Relaxed structures: La3Pt2AuIn3

In La3Pt2AuIn3, every La atom was replaced by Y or Gd. Each began in the structure of La3Pt2AuIn3, and the atoms and the lattice relaxed within its symmetry.

La3Pt2AuIn3 (P-62m), relaxed in PBEsol+U (VASP):
{"group": "P-62m", "cell": {"a": 7.667, "c": 4.165}, "sites": [["Au", "1a", 0, 0, 0], ["In", "3g", 0, 0.7474, 0.5], ["La", "3f", 0, 0.4173, 0], ["Pt", "2d", "1/3", "2/3", 0.5]]}

La3Pt2AuIn3 (P-62m), relaxed in HSEsol (our DFT code):
{"group": "P-62m", "cell": {"a": 7.676, "c": 4.165}, "sites": [["Au", "1a", 0, 0, 0], ["In", "3g", 0, 0.7483, 0.5], ["La", "3f", 0, 0.4186, 0], ["Pt", "2d", "1/3", "2/3", 0.5]]}

Y3Pt2AuIn3 (P-62m), relaxed in PBEsol+U (VASP):
{"group": "P-62m", "cell": {"a": 7.714, "c": 3.729}, "sites": [["Au", "1a", 0, 0, 0], ["In", "3g", 0, 0.7301, 0.5], ["Pt", "2d", "1/3", "2/3", 0.5], ["Y", "3f", 0, 0.4056, 0]]}

Y3Pt2AuIn3 (P-62m), relaxed in r2SCAN (our DFT code):
{"group": "P-62m", "cell": {"a": 7.777, "c": 3.774}, "sites": [["Au", "1a", 0, 0, 0], ["In", "3g", 0, 0.7306, 0.5], ["Pt", "2d", "1/3", "2/3", 0.5], ["Y", "3f", 0, 0.406, 0]]}

Y3Pt2AuIn3 (P-62m), relaxed in HSEsol (our DFT code):
{"group": "P-62m", "cell": {"a": 7.72, "c": 3.715}, "sites": [["Au", "1a", 0, 0, 0], ["In", "3g", 0, 0.7304, 0.5], ["Pt", "2d", "1/3", "2/3", 0.5], ["Y", "3f", 0, 0.406, 0]]}

Y3Pt2AuIn3 (P-62m), relaxed in HSE06 (our DFT code):
{"group": "P-62m", "cell": {"a": 7.793, "c": 3.754}, "sites": [["Au", "1a", 0, 0, 0], ["In", "3g", 0, 0.7303, 0.5], ["Pt", "2d", "1/3", "2/3", 0.5], ["Y", "3f", 0, 0.406, 0]]}

Gd3Pt2AuIn3 (P-62m), spin-polarized, relaxed in PBEsol+U (VASP):
{"group": "P-62m", "cell": {"a": 7.712, "c": 3.822}, "sites": [["Au", "1a", 0, 0, 0], ["Gd", "3f", 0, 0.4084, 0], ["In", "3g", 0, 0.7334, 0.5], ["Pt", "2d", "1/3", "2/3", 0.5]]}

Gd3Pt2AuIn3 (P-62m), spin-polarized, relaxed in r2SCAN (our DFT code):
{"group": "P-62m", "cell": {"a": 7.767, "c": 3.865}, "sites": [["Au", "1a", 0, 0, 0], ["Gd", "3f", 0, 0.4093, 0], ["In", "3g", 0, 0.7341, 0.5], ["Pt", "2d", "1/3", "2/3", 0.5]]}

Gd3Pt2AuIn3 (P-62m), spin-polarized, relaxed in HSEsol (our DFT code):
{"group": "P-62m", "cell": {"a": 7.726, "c": 3.797}, "sites": [["Au", "1a", 0, 0, 0], ["Gd", "3f", 0, 0.409, 0], ["In", "3g", 0, 0.7335, 0.5], ["Pt", "2d", "1/3", "2/3", 0.5]]}

Gd3Pt2AuIn3 (P-62m), spin-polarized, relaxed in HSE06 (our DFT code):
{"group": "P-62m", "cell": {"a": 7.801, "c": 3.843}, "sites": [["Au", "1a", 0, 0, 0], ["Gd", "3f", 0, 0.4092, 0], ["In", "3g", 0, 0.7336, 0.5], ["Pt", "2d", "1/3", "2/3", 0.5]]}

Gd3Pt2AuIn3 (P-62m), held on the lattice of La3Pt2AuIn3, spin-polarized, relaxed in PBEsol (our DFT code):
{"group": "P-62m", "cell": {"a": 7.668, "c": 4.169}, "sites": [["Au", "1a", 0, 0, 0], ["Gd", "3f", 0, 0.4135, 0], ["In", "3g", 0, 0.7406, 0.5], ["Pt", "2d", "1/3", "2/3", 0.5]]}

Gd3Pt2AuIn3 (P-62m), held on the lattice of La3Pt2AuIn3, spin-polarized, relaxed in PBEsol+U (VASP):
{"group": "P-62m", "cell": {"a": 7.667, "c": 4.166}, "sites": [["Au", "1a", 0, 0, 0], ["Gd", "3f", 0, 0.4128, 0], ["In", "3g", 0, 0.7406, 0.5], ["Pt", "2d", "1/3", "2/3", 0.5]]}

Gd3Pt2AuIn3 (P-62m), held on the lattice of La3Pt2AuIn3, spin-polarized, relaxed in r2SCAN (our DFT code):
{"group": "P-62m", "cell": {"a": 7.772, "c": 4.2}, "sites": [["Au", "1a", 0, 0, 0], ["Gd", "3f", 0, 0.4122, 0], ["In", "3g", 0, 0.7396, 0.5], ["Pt", "2d", "1/3", "2/3", 0.5]]}

Gd3Pt2AuIn3 (P-62m), held on the lattice of La3Pt2AuIn3, spin-polarized, relaxed in HSEsol (our DFT code):
{"group": "P-62m", "cell": {"a": 7.676, "c": 4.163}, "sites": [["Au", "1a", 0, 0, 0], ["Gd", "3f", 0, 0.414, 0], ["In", "3g", 0, 0.7412, 0.5], ["Pt", "2d", "1/3", "2/3", 0.5]]}

Gd3Pt2AuIn3 (P-62m), held on the lattice of La3Pt2AuIn3, spin-polarized, relaxed in HSE06 (our DFT code):
{"group": "P-62m", "cell": {"a": 7.767, "c": 4.197}, "sites": [["Au", "1a", 0, 0, 0], ["Gd", "3f", 0, 0.4134, 0], ["In", "3g", 0, 0.7403, 0.5], ["Pt", "2d", "1/3", "2/3", 0.5]]}
